Relaxed structures from a DFT study of Mg at the Σ5 (001) twist grain boundary in bcc Mo

They can include metastable forms and reference structures, such as a clean host or a free molecule. Learned potentials proposed many of the starting structures, and made any amorphous part.

A slab (MgMo163), relaxed in r2SCAN with the first 32 atoms held:
164
Lattice="9.9636 0 0 0 9.9636 0 0 0 38.3" pbc="T T F"
Mo 6.091 0.108 15.738
Mo 8.925 0.887 15.743
Mo 5.013 2.987 15.703
Mo 1.109 5.09 15.738
Mo 3.943 5.869 15.743
Mo 0.031 7.969 15.703
Mo 1.841 2.189 15.95
Mo 8.189 3.787 15.952
Mo 6.823 7.171 15.95
Mo 3.207 8.769 15.952
Mo 3.747 1.057 17.239
Mo 6.282 4.921 17.241
Mo 8.729 6.039 17.239
Mo 1.3 9.903 17.241
Mo 6.525 2.136 17.725
Mo 3.495 3.86 17.706
Mo 1.543 7.118 17.725
Mo 8.477 8.842 17.706
Mo 9.441 1.721 18.032
Mo 0.591 4.265 18.031
Mo 4.458 6.703 18.032
Mo 5.572 9.247 18.031
Mo 1.653 2.368 19.405
Mo 8.374 3.621 19.4
Mo 6.635 7.35 19.405
Mo 3.392 8.603 19.4
Mo 7.506 0.505 19.589
Mo 4.61 1.551 19.585
Mo 5.417 4.436 19.588
Mo 2.524 5.487 19.589
Mo 9.592 6.533 19.585
Mo 0.435 9.418 19.588
Mo 8.78 1.109 6.5
Mo 2.245 1.885 6.505
Mo 4.793 3.1 6.502
Mo 8.227 3.881 6.504
Mo 0.806 5.091 6.501
Mo 4.243 5.868 6.501
Mo 6.786 7.078 6.505
Mo 0.256 7.859 6.502
Mo 2.804 9.075 6.504
Mo 6.233 9.85 6.501
Mo 1.017 0.008 7.944
Mo 4.032 0.987 7.944
Mo 6.993 1.999 7.941
Mo 0.048 2.98 7.94
Mo 3.008 3.991 7.943
Mo 6.025 4.974 7.946
Mo 8.988 5.984 7.946
Mo 2.041 6.968 7.943
Mo 5.001 7.979 7.94
Mo 8.02 8.959 7.941
Mo 6.013 0.001 9.538
Mo 8.999 0.994 9.538
Mo 5.012 2.988 9.535
Mo 8.007 3.983 9.549
Mo 1.026 4.986 9.538
Mo 4.023 5.973 9.538
Mo 7.006 6.976 9.549
Mo 0.037 7.971 9.535
Mo 2.028 1.992 9.55
Mo 3.021 8.967 9.55
Mo 4.015 0.996 11.111
Mo 7.005 1.995 11.098
Mo 0.034 2.988 11.098
Mo 3.024 3.982 11.099
Mo 6.017 4.98 11.109
Mo 8.995 5.979 11.109
Mo 2.025 6.977 11.099
Mo 5.015 7.97 11.098
Mo 8.008 8.964 11.098
Mo 1.034 9.962 11.111
Mo 6.013 0.007 12.674
Mo 9 0.988 12.675
Mo 2.018 1.996 12.721
Mo 5.014 2.99 12.665
Mo 8.016 3.981 12.721
Mo 1.026 4.992 12.673
Mo 4.023 5.967 12.674
Mo 6.996 6.978 12.721
Mo 0.035 7.969 12.665
Mo 3.031 8.962 12.721
Mo 7.006 2.013 14.229
Mo 0.033 2.987 14.222
Mo 3.026 3.965 14.23
Mo 2.024 6.994 14.23
Mo 5.016 7.972 14.222
Mo 8.007 8.947 14.229
Mo 1.073 0.006 14.261
Mo 3.977 0.988 14.26
Mo 6.051 4.991 14.26
Mo 8.961 5.968 14.259
Mo 2.523 0.503 21.053
Mo 9.503 1.536 21.058
Mo 6.529 2.494 21.066
Mo 3.499 3.495 21.069
Mo 0.53 4.455 21.055
Mo 7.506 5.486 21.055
Mo 4.52 6.518 21.053
Mo 1.545 7.475 21.071
Mo 8.483 8.478 21.064
Mo 5.512 9.437 21.058
Mo 1.529 2.488 22.625
Mo 8.501 3.502 22.622
Mo 6.513 7.469 22.617
Mo 3.518 8.484 22.622
Mo 7.506 0.504 22.658
Mo 4.519 1.504 22.657
Mo 5.51 4.491 22.654
Mo 2.523 5.486 22.657
Mo 9.503 6.483 22.658
Mo 0.528 9.472 22.657
Mo 2.526 0.503 24.199
Mo 9.5 1.506 24.212
Mo 6.512 2.496 24.196
Mo 3.517 3.493 24.211
Mo 0.533 4.489 24.197
Mo 7.505 5.48 24.202
Mo 4.518 6.488 24.193
Mo 1.531 7.48 24.203
Mo 8.502 8.473 24.199
Mo 5.518 9.471 24.198
Mo 7.504 0.512 25.8
Mo 4.517 1.5 25.799
Mo 1.527 2.493 25.794
Mo 8.509 3.487 25.794
Mo 5.525 4.488 25.788
Mo 2.526 5.483 25.8
Mo 9.511 6.481 25.803
Mo 6.512 7.485 25.775
Mo 3.511 8.479 25.796
Mo 0.529 9.474 25.796
Mo 2.517 0.492 27.347
Mo 6.516 2.504 27.316
Mo 0.535 4.499 27.342
Mo 7.514 5.465 27.348
Mo 4.506 6.486 27.329
Mo 1.528 7.489 27.325
Mo 8.52 8.473 27.337
Mo 5.518 9.483 27.335
Mo 9.491 1.502 27.388
Mo 3.518 3.484 27.352
Mo 1.5 2.479 28.938
Mo 6.514 7.483 28.887
Mo 7.484 0.505 28.969
Mo 4.526 1.518 28.964
Mo 8.49 3.482 28.97
Mo 5.54 4.502 28.957
Mo 2.508 5.503 28.965
Mo 9.516 6.493 28.991
Mo 3.527 8.464 28.986
Mo 0.566 9.437 28.964
Mo 6.508 2.51 30.303
Mo 1.527 7.507 30.314
Mo 2.549 0.702 30.432
Mo 0.623 4.338 30.421
Mo 7.515 5.603 30.401
Mo 4.651 6.48 30.413
Mo 8.403 8.451 30.402
Mo 5.52 9.351 30.412
Mo 3.512 3.549 30.46
Mg 9.485 1.437 30.851
Mo 6.538 7.471 31.79
Mo 1.898 2.686 31.855

A slab (MgMo163), relaxed in r2SCAN with the first 32 atoms held:
164
Lattice="9.9636 0 0 0 9.9636 0 0 0 38.3" pbc="T T F"
Mo 6.091 0.108 15.738
Mo 8.925 0.887 15.743
Mo 5.013 2.987 15.703
Mo 1.109 5.09 15.738
Mo 3.943 5.869 15.743
Mo 0.031 7.969 15.703
Mo 1.841 2.189 15.95
Mo 8.189 3.787 15.952
Mo 6.823 7.171 15.95
Mo 3.207 8.769 15.952
Mo 3.747 1.057 17.239
Mo 6.282 4.921 17.241
Mo 8.729 6.039 17.239
Mo 1.3 9.903 17.241
Mo 6.525 2.136 17.725
Mo 3.495 3.86 17.706
Mo 1.543 7.118 17.725
Mo 8.477 8.842 17.706
Mo 9.441 1.721 18.032
Mo 0.591 4.265 18.031
Mo 4.458 6.703 18.032
Mo 5.572 9.247 18.031
Mo 1.653 2.368 19.405
Mo 8.374 3.621 19.4
Mo 6.635 7.35 19.405
Mo 3.392 8.603 19.4
Mo 7.506 0.505 19.589
Mo 4.61 1.551 19.585
Mo 5.417 4.436 19.588
Mo 2.524 5.487 19.589
Mo 9.592 6.533 19.585
Mo 0.435 9.418 19.588
Mg 2.065 2.065 6.071
Mo 5.11 3.212 6.519
Mo 7.873 3.855 6.533
Mo 1.118 5.194 6.525
Mo 3.915 5.734 6.502
Mo 7.136 7.146 6.516
Mo 9.881 7.73 6.508
Mo 5.949 9.804 6.533
Mo 9.096 1.07 6.556
Mo 3.014 9.063 6.562
Mo 1.028 0.016 7.92
Mo 4.031 0.965 7.929
Mo 7.007 1.978 7.918
Mo 0.009 2.989 7.923
Mo 2.045 7.005 7.94
Mo 5.008 7.964 7.913
Mo 8.005 8.993 7.937
Mo 3.026 3.994 7.991
Mo 6.027 5.005 7.958
Mo 8.991 5.962 7.965
Mo 5.998 0.005 9.544
Mo 9.004 0.999 9.549
Mo 2.026 1.997 9.5
Mo 5.016 2.988 9.538
Mo 1.025 4.986 9.549
Mo 4.018 5.977 9.546
Mo 0.041 7.985 9.522
Mo 8.008 3.97 9.556
Mo 7.008 6.983 9.562
Mo 3.026 8.979 9.564
Mo 1.042 0.01 11.102
Mo 4.011 1.002 11.107
Mo 7.006 1.995 11.095
Mo 0.039 2.987 11.093
Mo 3.022 3.984 11.111
Mo 6.012 4.985 11.116
Mo 8.994 5.968 11.117
Mo 2.023 6.984 11.097
Mo 5.015 7.98 11.094
Mo 8.015 8.967 11.097
Mo 6.007 0.008 12.672
Mo 9 0.991 12.678
Mo 2.017 1.998 12.706
Mo 5.016 2.992 12.666
Mo 8.016 3.981 12.718
Mo 1.029 4.995 12.676
Mo 4.02 5.968 12.673
Mo 6.998 6.981 12.725
Mo 0.031 7.974 12.657
Mo 3.033 8.965 12.724
Mo 7.007 2.013 14.23
Mo 0.035 2.991 14.22
Mo 3.026 3.966 14.232
Mo 2.023 6.995 14.23
Mo 5.016 7.972 14.222
Mo 8.009 8.947 14.231
Mo 1.071 0.01 14.257
Mo 3.977 0.987 14.258
Mo 6.053 4.989 14.263
Mo 8.959 5.97 14.263
Mo 2.523 0.504 21.051
Mo 9.501 1.537 21.055
Mo 6.526 2.494 21.066
Mo 3.5 3.496 21.064
Mo 0.528 4.455 21.054
Mo 7.504 5.486 21.051
Mo 4.519 6.518 21.054
Mo 1.545 7.476 21.066
Mo 8.482 8.478 21.064
Mo 5.51 9.437 21.055
Mo 1.528 2.488 22.621
Mo 8.499 3.503 22.622
Mo 6.51 7.47 22.621
Mo 3.517 8.485 22.622
Mo 7.503 0.505 22.658
Mo 4.517 1.502 22.658
Mo 5.509 4.49 22.658
Mo 2.522 5.487 22.658
Mo 9.499 6.484 22.658
Mo 0.527 9.472 22.658
Mo 2.521 0.503 24.197
Mo 9.496 1.507 24.197
Mo 6.511 2.498 24.196
Mo 3.518 3.492 24.203
Mo 0.531 4.49 24.196
Mo 7.503 5.485 24.197
Mo 4.515 6.488 24.196
Mo 1.529 7.48 24.196
Mo 8.499 8.473 24.203
Mo 5.513 9.472 24.196
Mo 7.501 0.508 25.804
Mo 4.522 1.503 25.803
Mo 1.528 2.497 25.782
Mo 8.497 3.493 25.795
Mo 5.511 4.489 25.802
Mo 2.52 5.49 25.804
Mo 9.504 6.485 25.803
Mo 6.509 7.479 25.782
Mo 3.515 8.474 25.795
Mo 0.529 9.471 25.802
Mo 2.521 0.495 27.344
Mo 9.487 1.503 27.342
Mo 6.509 2.498 27.317
Mo 3.529 3.493 27.344
Mo 0.53 4.502 27.341
Mo 7.503 5.477 27.344
Mo 4.505 6.484 27.342
Mo 1.527 7.48 27.317
Mo 8.511 8.475 27.344
Mo 5.512 9.483 27.341
Mo 1.526 2.497 28.899
Mo 6.508 7.479 28.899
Mo 7.484 0.515 28.982
Mo 4.524 1.523 28.984
Mo 8.492 3.476 28.982
Mo 5.531 4.482 28.982
Mo 2.502 5.497 28.982
Mo 9.506 6.504 28.984
Mo 3.51 8.458 28.982
Mo 0.549 9.464 28.982
Mo 6.509 2.5 30.324
Mo 1.527 7.482 30.324
Mo 2.534 0.636 30.422
Mo 9.627 1.489 30.421
Mo 3.389 3.51 30.423
Mo 0.514 4.362 30.42
Mo 7.516 5.617 30.422
Mo 4.645 6.471 30.421
Mo 8.37 8.491 30.423
Mo 5.496 9.343 30.42
Mo 1.526 2.501 31.806
Mo 6.508 7.483 31.806
